Relaxed structures: TiAl(101) on Ti-ended Ti2GaC(0001) (211 MAX structure)

The metal film is strained to fit the substrate, and the learned potential PET-MAD placed it. DFT then relaxed the substrate's upper half and the film's two nearest planes, with the rest of the film rigid.

The substrate's slab alone (20 C, 20 Ga and 40 Ti atoms), relaxed in r2SCAN+rVV10:
80
Lattice="4.5918 2.6511 0 -7.6529 13.2553 0 0 0 31.5673" pbc="T T F"
Ga 1.53 0.884 5.5
Ga -0.001 3.535 5.5
Ga 3.06 3.535 5.5
Ga -1.532 6.186 5.5
Ga 1.53 6.186 5.5
Ga -3.062 8.837 5.5
Ga -0.001 8.837 5.5
Ga -4.593 11.488 5.5
Ga -1.531 11.488 5.5
Ga -3.062 14.139 5.5
Ti 0 1.768 7.637
Ti 3.062 1.768 7.637
Ti -1.53 4.419 7.637
Ti 1.531 4.419 7.637
Ti -3.061 7.07 7.637
Ti 0 7.07 7.637
Ti -4.591 9.721 7.637
Ti -1.53 9.721 7.637
Ti -6.122 12.372 7.637
Ti -3.061 12.372 7.637
C 0 0 8.8
C -1.53 2.651 8.8
C 1.531 2.651 8.8
C -3.061 5.302 8.8
C 0 5.302 8.8
C -4.592 7.953 8.8
C -1.53 7.953 8.8
C -6.122 10.604 8.8
C -3.061 10.604 8.8
C -4.592 13.255 8.8
Ti 1.531 0.884 9.931
Ti 0 3.535 9.931
Ti 3.061 3.535 9.931
Ti -1.531 6.186 9.931
Ti 1.531 6.186 9.931
Ti -3.061 8.837 9.931
Ti 0 8.837 9.931
Ti -4.592 11.488 9.931
Ti -1.531 11.488 9.931
Ti -3.061 14.139 9.931
Ga 0 1.767 12.116
Ga 3.061 1.767 12.116
Ga -1.531 4.418 12.116
Ga 1.531 4.418 12.116
Ga -3.061 7.069 12.116
Ga 0 7.07 12.116
Ga -4.592 9.72 12.116
Ga -1.531 9.721 12.116
Ga -6.122 12.372 12.116
Ga -3.061 12.372 12.116
Ti 1.53 0.884 14.291
Ti -0.001 3.535 14.291
Ti 3.06 3.535 14.291
Ti -1.532 6.186 14.291
Ti 1.53 6.186 14.291
Ti -3.062 8.837 14.291
Ti -0.001 8.837 14.291
Ti -4.593 11.488 14.291
Ti -1.532 11.488 14.291
Ti -3.062 14.139 14.291
C 1.529 2.652 15.458
C 4.591 2.652 15.458
C -0.001 5.303 15.458
C 3.06 5.303 15.458
C -1.532 7.954 15.458
C 1.529 7.954 15.458
C -3.062 10.605 15.458
C -0.001 10.605 15.458
C -4.593 13.256 15.458
C -1.532 13.256 15.458
Ti -0.001 1.768 16.573
Ti 3.061 1.768 16.573
Ti -1.531 4.419 16.573
Ti 1.53 4.419 16.573
Ti -3.062 7.07 16.573
Ti -0.001 7.07 16.573
Ti -4.593 9.721 16.573
Ti -1.531 9.721 16.573
Ti -6.123 12.372 16.573
Ti -3.062 12.372 16.573

The strained film alone (24 Al and 24 Ti atoms), relaxed in r2SCAN+rVV10:
48
Lattice="4.5918 2.6511 0 -7.6529 13.2553 0 0 0 31.5673" pbc="T T F"
Al -0.874 2.645 18.718
Al 1.422 3.97 18.718
Al -3.425 7.063 18.718
Al -1.129 8.389 18.718
Al -5.976 11.482 18.718
Al -3.68 12.807 18.718
Ti 1.556 1.087 18.868
Ti 3.852 2.412 18.868
Ti -0.995 5.505 18.868
Ti 1.301 6.831 18.868
Ti -3.546 9.924 18.868
Ti -1.25 11.249 18.868
Al -1.657 4.002 21.128
Al 0.639 5.327 21.128
Al -4.208 8.42 21.128
Al -1.912 9.746 21.128
Al -6.759 12.838 21.128
Al -4.463 14.164 21.128
Ti 0.764 2.459 21.157
Ti 3.06 3.784 21.157
Ti -1.787 6.877 21.157
Ti 0.509 8.203 21.157
Ti -4.338 11.296 21.157
Ti -2.042 12.621 21.157
Al 0.083 0.987 23.465
Al 2.379 2.312 23.465
Ti -0.044 3.859 23.465
Ti 2.251 5.184 23.465
Al -2.468 5.405 23.465
Al -0.172 6.731 23.465
Ti -2.595 8.277 23.465
Ti -0.3 9.603 23.465
Al -5.019 9.824 23.465
Al -2.723 11.149 23.465
Ti -5.146 12.696 23.465
Ti -2.85 14.021 23.465
Al -0.742 2.417 25.773
Al 1.554 3.742 25.773
Ti -0.87 5.289 25.773
Ti 1.426 6.614 25.773
Al -3.293 6.835 25.773
Al -0.997 8.161 25.773
Ti -3.421 9.707 25.773
Ti -1.125 11.033 25.773
Al -5.844 11.254 25.773
Al -3.548 12.579 25.773
Ti -5.972 14.125 25.773
Ti -3.676 15.451 25.773
